Relaxed surfaces of AlInF6 (R-3)

Miller indices refer to the conventional cell with roughly a = 5.1 Å, c = 13.5 Å. A slab's termination, or an adsorbate's site, needn't be the most stable one. Unless it was free, the lattice is the bulk crystal's, which may come from another functional.

A (01-12) slab (3 Al, 18 F and 3 In atoms), relaxed in r2SCAN:
24
Lattice="5.0698 0 0 0 5.3641 0 0 0 25.0934" pbc="T T F"
F 4.429 0.4 7.237
F 1.011 2.064 8.385
F 1.521 4.912 8.42
Al 0.023 0.55 8.775
In 2.551 3.261 8.992
F 3.679 1.605 9.333
F 4.23 4.368 9.35
F 0.603 0.704 10.537
F 1.838 3.401 10.907
F 3.97 2.557 12.053
F 3.409 5.055 12.081
In 0 0.859 12.547
Al 2.535 3.541 12.547
F 1.661 2.026 13.012
F 1.1 4.524 13.041
F 3.232 3.68 14.186
F 4.467 1.013 14.557
F 0.84 2.713 15.743
F 1.391 0.112 15.76
In 2.519 3.82 16.102
Al 5.047 1.167 16.318
F 3.549 2.169 16.673
F 4.059 5.017 16.709
F 0.641 1.317 17.857

A (11-20) slab (5 Al, 30 F and 5 In atoms), relaxed in r2SCAN:
40
Lattice="5.3641 0 0 0.5724 7.3586 0 0 0 26.6179" pbc="T T F"
F 2.456 4.368 6.953
F 4.621 6.724 6.981
F 2.821 1.954 7.778
In 3.321 7.263 8.29
Al 2.98 3.658 8.352
F 4.584 3.303 9.002
F 3.138 5.334 9.127
F 0.975 0.365 9.252
F 1.936 3.226 9.704
F 3.872 0.476 9.959
F 5.786 5.667 10.201
Al 0.025 0.005 10.771
In 5.615 3.702 10.791
F 0.198 1.708 11.351
F 2.124 6.933 11.624
F 3.878 4.115 11.816
F 5.006 6.942 12.262
F 1.418 4.095 12.473
F 2.83 1.984 12.719
In 2.682 0 13.309
Al 2.968 3.679 13.309
F 3.107 5.374 13.899
F 4.518 3.264 14.145
F 0.93 0.417 14.356
F 2.059 3.243 14.802
F 3.812 0.425 14.994
F 5.739 5.65 15.267
In 0.322 3.657 15.826
Al 5.911 7.353 15.847
F 0.151 1.692 16.417
F 2.064 6.883 16.659
F 4.001 4.132 16.914
F 4.962 6.994 17.366
F 2.799 2.025 17.491
F 1.352 4.055 17.616
In 2.616 0.096 18.328
Al 2.957 3.7 18.266
F 3.116 5.405 18.84
F 1.315 0.634 19.637
F 3.48 2.991 19.665

A (11-26) slab (7 Al, 42 F and 7 In atoms), relaxed in r2SCAN:
56
Lattice="7.3808 0 0 -3.4824 8.0612 0 0 0 25.4325" pbc="T T F"
F 0.287 1.72 6.527
F 2.557 3.328 7.28
F 5.625 3.593 7.35
F 4.115 5.532 7.538
In 0.374 3.255 7.665
Al 4.033 3.795 8.059
F 0.613 5.194 8.135
F -0.33 7.618 8.119
F 4.326 2.308 9.002
F 2.051 7.106 9.102
Al 0.278 6.61 9.328
In 4.011 6.553 9.401
F 3.363 4.502 9.515
F -0.072 2.829 9.627
F -1.409 5.899 9.634
F 0.659 0.439 9.779
F 0.095 7.89 10.631
F 0.845 5.506 10.688
F 2.096 2.297 10.789
Al 0.399 1.755 11.023
In 4.088 1.787 11.033
F 6.077 1.208 11.183
F 3.821 6.217 11.436
F 4.69 3.714 11.544
F 0.104 3.107 12.168
F 0.91 0.677 12.366
F -1.362 5.641 12.61
In 0.624 5.052 12.716
Al 4.314 5.052 12.716
F 2.61 4.464 12.823
F 3.82 1.366 13.067
F 1.144 6.998 13.265
F 3.939 6.39 13.889
F 4.807 3.887 13.997
F 6.034 0.836 14.25
In 0.642 0.256 14.399
Al 4.331 0.289 14.41
F -0.848 7.808 14.644
F 0.403 4.599 14.745
F 1.153 2.214 14.801
F 4.072 1.605 15.653
F 2.657 4.206 15.798
F 1.32 7.275 15.806
F -2.115 5.602 15.918
In 4.618 3.552 16.032
Al 0.969 3.494 16.105
F -0.803 2.998 16.33
F -3.078 7.796 16.43
F 1.577 2.487 17.313
F 0.635 4.911 17.297
Al 4.596 6.31 17.374
In 0.873 6.85 17.768
F 4.514 4.573 17.894
F 3.004 6.512 18.082
F -1.309 6.777 18.152
F 4.443 0.323 18.906

A (10-14) slab (4 Al, 24 F and 4 In atoms), relaxed in r2SCAN:
32
Lattice="5.0698 0 0 0 7.3808 0 0 0 24.5991" pbc="T T F"
F 4.321 1.199 6.945
F 1.359 4.97 6.967
Al 5.015 0.889 8.411
In 0.101 4.579 8.371
F 0.619 2.57 8.525
F 4.471 6.546 8.454
F 1.479 0.341 9.139
F 3.422 4.082 9.375
F 4.083 1.224 9.868
F 1.116 4.893 10.169
In 2.449 0.619 10.983
F 1.983 2.646 11.016
Al 2.611 4.341 10.985
F 3.175 6.058 11.003
F 4.103 3.815 11.841
F 0.727 0.111 11.995
F 1.808 4.619 12.604
F 3.502 0.915 12.758
Al 4.994 0.39 13.614
F 0.552 2.084 13.583
In 0.085 4.111 13.616
F 4.43 6.053 13.596
F 1.419 7.218 14.43
F 3.522 3.506 14.731
F 4.183 0.648 15.224
F 1.056 4.389 15.46
F 1.916 2.161 16.074
F 3.134 5.566 16.145
In 2.434 0.152 16.228
Al 2.59 3.841 16.188
F 1.176 7.141 17.632
F 3.283 3.531 17.654

A (10-10) slab (7 Al, 42 F and 7 In atoms), relaxed in r2SCAN:
56
Lattice="5.0698 0 0 0 13.4853 0 0 0 23.6613" pbc="T T F"
F 0.925 11.455 6.065
F 4.505 4.947 6.264
F 3.443 1.305 7.297
F 1.55 3.544 7.591
Al 0.138 4.476 7.651
F 1.311 8.811 7.742
In 0.253 10.791 7.722
F 3.404 10.102 7.892
F 0.595 5.809 8.644
F 4.189 3.652 8.735
In 2.636 2.143 8.845
F 4.671 12.412 8.904
F 3.782 7.841 8.986
Al 2.477 9.082 9.085
F 0.863 1.115 9.153
F 1.247 10.386 9.482
F 3.65 0.984 10.242
F 1.615 7.968 10.192
Al 0.061 13.464 10.303
In 4.997 6.813 10.385
F 3.371 9.896 10.425
F 2.059 3.398 10.455
F 1.612 12.584 10.533
F 3.407 5.539 10.647
F 4.267 12.358 11.45
F 1.042 5.48 11.543
F 0.628 1.056 11.675
Al 2.535 4.495 11.831
In 2.535 11.238 11.831
F 4.442 7.935 11.987
F 4.028 3.51 12.118
F 0.803 10.118 12.211
F 1.662 3.451 13.014
F 3.458 9.891 13.128
F 3.01 5.593 13.206
F 1.699 12.579 13.236
In 0.073 2.177 13.276
F 1.42 8.007 13.419
Al 5.009 9.012 13.358
F 3.455 1.022 13.47
F 3.823 12.089 14.179
F 4.207 7.875 14.509
Al 2.592 13.393 14.576
F 1.288 1.149 14.675
In 2.434 6.847 14.816
F 0.399 10.064 14.757
F 0.881 5.338 14.927
F 4.475 3.181 15.017
F 1.666 12.374 15.769
F 3.759 0.179 15.92
In 4.816 11.684 15.94
Al 4.932 4.514 16.01
F 3.52 5.446 16.07
F 1.627 7.685 16.364
F 0.565 4.043 17.397
F 4.145 11.021 17.597

A (2-1-16) slab (21 Al, 126 F and 21 In atoms), relaxed in r2SCAN:
168
Lattice="8.7812 0 0 0 20.3269 0 0 0 27.0285" pbc="T T F"
F 6.527 4.447 6.875
F 0.669 11.225 6.872
F 3.596 18.001 6.871
F 4.829 3.243 8.223
F 7.759 10.017 8.224
F 1.903 16.794 8.222
Al 5.829 4.826 8.315
F 6.735 6.451 8.338
Al 8.757 11.602 8.315
F 0.881 13.227 8.338
Al 2.902 18.378 8.314
F 3.808 20.002 8.338
F 2.059 2.412 8.601
F 4.988 9.187 8.602
F 7.914 15.963 8.601
F 4.378 5.686 8.728
F 1.435 5.839 8.689
F 7.306 12.461 8.727
F 4.364 12.614 8.686
F 1.451 19.237 8.728
F 7.29 19.389 8.687
In 3.964 1.591 8.976
In 6.893 8.366 8.978
In 1.038 15.142 8.977
F 6.374 4.35 9.908
F 0.522 11.127 9.908
F 3.448 17.901 9.907
F 0.231 1.259 10.017
F 3.16 8.034 10.018
F 6.086 14.81 10.017
F 5.658 1.267 10.096
In 2.756 5.948 10.108
F 8.587 8.042 10.097
In 5.683 12.723 10.107
F 2.731 14.818 10.096
In 8.61 19.499 10.107
Al 1.444 2.507 10.339
Al 4.372 9.283 10.34
Al 7.299 16.059 10.34
F 0.177 3.77 10.405
F 3.105 10.545 10.406
F 6.032 17.321 10.406
F 2.75 3.806 10.504
F 5.678 10.582 10.504
F 8.605 17.357 10.504
F 2.738 1.2 10.563
F 5.667 7.976 10.565
F 8.593 14.752 10.564
F 1.309 6.443 11.544
F 4.235 13.219 11.542
F 7.162 19.994 11.543
F 7.599 6.267 11.614
F 1.745 13.043 11.615
F 4.671 19.819 11.613
In 7.4 4.216 11.757
F 4.042 6.015 11.761
In 1.547 10.992 11.758
F 6.968 12.791 11.762
In 4.473 17.768 11.757
F 1.114 19.567 11.762
Al 5.865 0.834 11.866
Al 0.012 7.609 11.867
Al 2.939 14.385 11.867
F 7.052 2.192 12.008
F 1.199 8.967 12.009
F 4.126 15.743 12.007
F 1.369 2.404 12.132
F 4.298 9.181 12.133
F 7.224 15.956 12.133
F 4.543 2.006 12.221
F 7.471 8.781 12.222
F 1.617 15.557 12.222
F 5.732 4.573 12.964
F 8.659 11.349 12.963
F 2.805 18.124 12.963
F 8.637 4.187 13.412
F 2.783 10.963 13.413
F 5.708 17.738 13.413
In 2.926 2.303 13.514
F 3.208 4.341 13.455
Al 4.391 5.69 13.514
In 5.855 9.078 13.515
F 6.136 11.116 13.455
Al 7.318 12.466 13.514
In 0 15.854 13.514
F 0.281 17.892 13.455
Al 1.463 19.241 13.514
F 2.645 0.264 13.574
F 5.998 0.418 13.615
F 5.573 7.039 13.574
F 0.144 7.194 13.616
F 8.5 13.815 13.574
F 3.073 13.969 13.616
F 0.122 0.032 14.065
F 3.049 6.808 14.064
F 5.976 13.583 14.065
F 1.31 2.599 14.807
F 4.238 9.375 14.807
F 7.164 16.15 14.807
F 4.484 2.2 14.896
F 7.412 8.976 14.896
F 1.557 15.751 14.896
F 7.582 2.413 15.02
F 1.729 9.189 15.021
F 4.656 15.964 15.022
Al 8.769 3.771 15.162
Al 2.916 10.547 15.163
Al 5.842 17.322 15.162
In 7.235 0.388 15.271
F 4.739 5.366 15.267
In 1.382 7.164 15.271
F 7.667 12.141 15.267
In 4.309 13.939 15.272
F 1.813 18.916 15.267
F 1.182 5.113 15.414
F 4.11 11.889 15.415
F 7.037 18.664 15.413
F 7.472 4.937 15.484
F 1.619 11.713 15.486
F 4.546 18.489 15.486
F 3.103 0.799 16.525
F 3.114 3.405 16.464
F 6.031 7.575 16.524
F 6.043 10.18 16.465
F 0.176 14.35 16.524
F 0.188 16.956 16.465
F 5.676 0.835 16.622
F 8.604 7.611 16.623
F 2.75 14.386 16.623
Al 4.409 2.098 16.688
Al 7.337 8.873 16.689
Al 1.482 15.649 16.689
F 0.195 3.338 16.932
In 6.026 5.433 16.921
F 3.123 10.113 16.933
In 0.172 12.208 16.921
F 6.05 16.889 16.932
In 3.098 18.984 16.922
F 5.622 3.346 17.01
F 8.55 10.122 17.012
F 2.695 16.897 17.011
F 8.259 0.253 17.121
F 2.407 7.03 17.12
F 5.333 13.806 17.122
In 1.888 3.014 18.051
In 4.817 9.79 18.052
In 7.744 16.565 18.052
F 7.347 5.541 18.34
F 4.403 5.695 18.301
F 1.491 12.319 18.341
F 7.33 12.47 18.301
F 4.418 19.093 18.342
F 1.476 19.246 18.301
F 3.794 2.194 18.427
F 6.722 8.969 18.428
F 0.867 15.744 18.427
F 2.047 4.93 18.69
Al 2.952 6.554 18.713
F 4.973 11.706 18.69
Al 5.879 13.329 18.714
F 7.9 18.481 18.69
Al 0.024 20.105 18.714
F 1.023 1.363 18.805
F 3.953 8.138 18.806
F 6.878 14.914 18.806
F 8.113 0.155 20.157
F 2.254 6.933 20.153
F 5.185 13.706 20.157
